Relaxed point defects in Hf2LiAl5 (Pbam)

Each is one defect in a periodic cell, named by the atoms that it adds and removes. Nearby atoms may have rearranged, and its site needn't be the most stable one. Unless it was free, the lattice is the bulk crystal's, which may come from another functional.

One Li vacancy (Al40Hf16Li7), relaxed in r2SCAN:
63
Lattice="-5.7428 0 8.1193 0 0 -16.2386 0 -11.4777 0" pbc="T T T"
Al -0.044 -8.642 -14.209
Al 0 -5.739 -14.209
Hf -1.499 -9.993 -12.187
Al -1.504 -7.118 -12.179
Hf -1.368 -4.242 -12.181
Al -1.354 -1.362 -12.2
Al 0 -5.739 -10.152
Al -2.825 -2.887 -10.152
Li 0 0 -10.162
Al -2.918 -8.591 -10.146
Al -0.043 -8.637 -10.15
Li -2.871 -5.739 -10.149
Al -2.871 0 -10.149
Al -4.389 -10.116 -8.099
Hf -1.508 -9.992 -8.117
Hf -4.374 -7.236 -8.117
Al -1.503 -7.118 -8.122
Al -4.239 -4.359 -8.119
Hf -1.37 -4.248 -8.12
Hf -4.243 -1.485 -8.112
Al -1.369 -1.378 -8.12
Al -2.909 -8.581 -6.089
Al -0.04 -8.633 -6.089
Li -2.871 -5.739 -6.089
Al 0 -5.739 -6.089
Al -2.833 -2.887 -6.089
Al -5.699 -2.836 -6.089
Al -2.878 -0.004 -6.089
Li 0 0 -6.089
Al -4.389 -10.116 -4.08
Hf -1.508 -9.992 -4.062
Hf -4.374 -7.236 -4.062
Al -1.503 -7.118 -4.056
Al -4.239 -4.359 -4.059
Hf -1.37 -4.248 -4.059
Hf -4.243 -1.485 -4.067
Al -1.369 -1.378 -4.059
Al -2.918 -8.591 -2.033
Al -0.043 -8.637 -2.029
Li -2.871 -5.739 -2.03
Al 0 -5.739 -2.027
Al -2.825 -2.887 -2.027
Al -5.7 -2.841 -2.031
Al -2.871 0 -2.03
Li 0 0 -2.017
Al -4.374 -10.099 -0.001
Hf -1.499 -9.993 0.008
Hf -4.373 -7.23 0
Al -1.504 -7.118 0
Al -4.24 -4.36 -0.003
Hf -1.368 -4.242 0.002
Hf -4.235 -1.486 0.002
Al -1.354 -1.362 0.021
Al -2.865 -11.474 2.03
Al -2.909 -8.591 2.03
Li -2.872 -5.738 2.03
Al -2.834 -2.896 2.03
Al -5.703 -2.845 2.03
Al -4.374 -10.099 4.061
Hf -4.373 -7.23 4.06
Al -4.24 -4.36 4.063
Hf -4.235 -1.486 4.058
Al -5.7 -2.841 6.09

One Hf vacancy (Al40Hf15Li8), relaxed in r2SCAN:
63
Lattice="-5.7428 0 8.1193 0 0 -16.2386 0 -11.4777 0" pbc="T T T"
Hf -1.489 -9.992 -12.192
Al -1.52 -7.12 -12.154
Hf -1.381 -4.247 -12.164
Al -1.373 -1.376 -12.175
Al -2.868 -11.459 -10.152
Al -2.946 -8.579 -10.114
Al -0.057 -8.629 -10.142
Li -2.931 -5.793 -10.069
Al -0.017 -5.743 -10.137
Al -2.842 -2.907 -10.136
Al -4.357 -10.035 -8.119
Hf -1.492 -9.99 -8.119
Al -1.52 -7.125 -8.119
Al -4.245 -4.376 -8.119
Hf -1.361 -4.237 -8.119
Hf -4.245 -1.469 -8.119
Al -1.374 -1.373 -8.119
Al -5.73 -8.565 -6.156
Li -2.931 -5.793 -6.169
Li -5.73 -11.453 -6.105
Al -2.868 -11.459 -6.087
Al -2.946 -8.579 -6.125
Al -0.057 -8.629 -6.096
Al -5.736 -5.765 -6.116
Al -0.017 -5.743 -6.102
Al -5.701 -2.864 -6.096
Al -2.842 -2.907 -6.102
Al -4.358 -10.089 -4.068
Al -1.52 -7.12 -4.085
Al -4.251 -4.384 -4.089
Hf -1.381 -4.247 -4.074
Hf -4.249 -1.492 -4.081
Al -1.373 -1.376 -4.064
Hf -1.489 -9.992 -4.047
Hf -4.383 -7.236 -4.025
Li -5.742 -11.473 -2.034
Al -2.864 -11.474 -2.034
Al -2.889 -8.578 -2.026
Li -2.848 -5.74 -2.024
Al -2.832 -2.893 -2.039
Al -5.705 -2.841 -2.035
Al -4.369 -10.096 0
Hf -1.492 -9.988 0
Hf -4.358 -7.232 0
Al -1.447 -7.11 0
Al -4.238 -4.364 0
Hf -1.375 -4.247 0
Hf -4.24 -1.488 0
Al -1.363 -1.378 0
Li -5.742 -11.473 2.034
Al -2.864 -11.474 2.034
Al -2.889 -8.578 2.026
Li -2.848 -5.74 2.024
Al -2.832 -2.893 2.039
Al -5.705 -2.841 2.035
Hf -4.383 -7.236 4.025
Al -4.358 -10.089 4.068
Al -4.251 -4.384 4.089
Hf -4.249 -1.492 4.081
Li -5.73 -11.453 6.105
Al -5.736 -5.765 6.116
Al -5.701 -2.864 6.096
Al -5.73 -8.565 6.156

One Al vacancy (Al39Hf16Li8), relaxed in r2SCAN:
63
Lattice="-5.7428 0 8.1193 0 0 -16.2386 0 -11.4777 0" pbc="T T T"
Al -0.051 -8.556 -14.209
Li 0 0 -14.209
Hf -1.498 -9.99 -12.184
Al -1.478 -7.115 -12.18
Al -1.366 -1.38 -12.173
Hf -1.38 -4.229 -12.144
Al -2.899 -8.584 -10.162
Al 0 -5.739 -10.156
Al -0.031 -8.641 -10.142
Li -2.871 -5.739 -10.149
Al -2.844 -2.893 -10.137
Al -2.871 0 -10.149
Li 0 0 -10.144
Hf -4.362 -7.248 -8.154
Al -4.376 -10.098 -8.125
Hf -1.506 -9.982 -8.104
Al -1.499 -7.117 -8.119
Al -4.265 -4.363 -8.118
Hf -1.383 -4.258 -8.123
Hf -4.245 -1.487 -8.114
Al -1.372 -1.382 -8.112
Al -2.944 -8.551 -6.089
Al -0.036 -8.621 -6.089
Li -2.883 -5.738 -6.089
Al 0 -5.739 -6.089
Al -5.691 -2.921 -6.089
Al -2.833 -2.893 -6.089
Al -2.87 -0.006 -6.089
Li 0 0 -6.089
Al -4.376 -10.098 -4.054
Hf -1.506 -9.982 -4.075
Al -1.499 -7.117 -4.06
Al -4.265 -4.363 -4.061
Hf -1.383 -4.258 -4.056
Hf -4.245 -1.487 -4.065
Al -1.372 -1.382 -4.067
Hf -4.362 -7.248 -4.025
Al -2.899 -8.584 -2.017
Al -0.031 -8.641 -2.037
Li -2.871 -5.739 -2.03
Al 0 -5.739 -2.023
Al -2.844 -2.893 -2.042
Al -5.712 -2.837 -2.023
Al -2.871 0 -2.03
Li 0 0 -2.035
Al -4.371 -10.096 0.008
Hf -1.498 -9.99 0.005
Hf -4.359 -7.219 -0.004
Al -1.478 -7.115 0.002
Al -4.244 -4.361 0
Hf -1.38 -4.229 -0.035
Hf -4.237 -1.496 0.015
Al -1.366 -1.38 -0.005
Al -2.873 -11.472 2.03
Al -2.91 -8.585 2.03
Li -2.86 -5.74 2.03
Al -5.707 -2.857 2.03
Al -2.799 -2.926 2.03
Hf -4.237 -1.496 4.044
Al -4.371 -10.096 4.052
Hf -4.359 -7.219 4.063
Al -4.244 -4.361 4.059
Al -5.712 -2.837 6.083
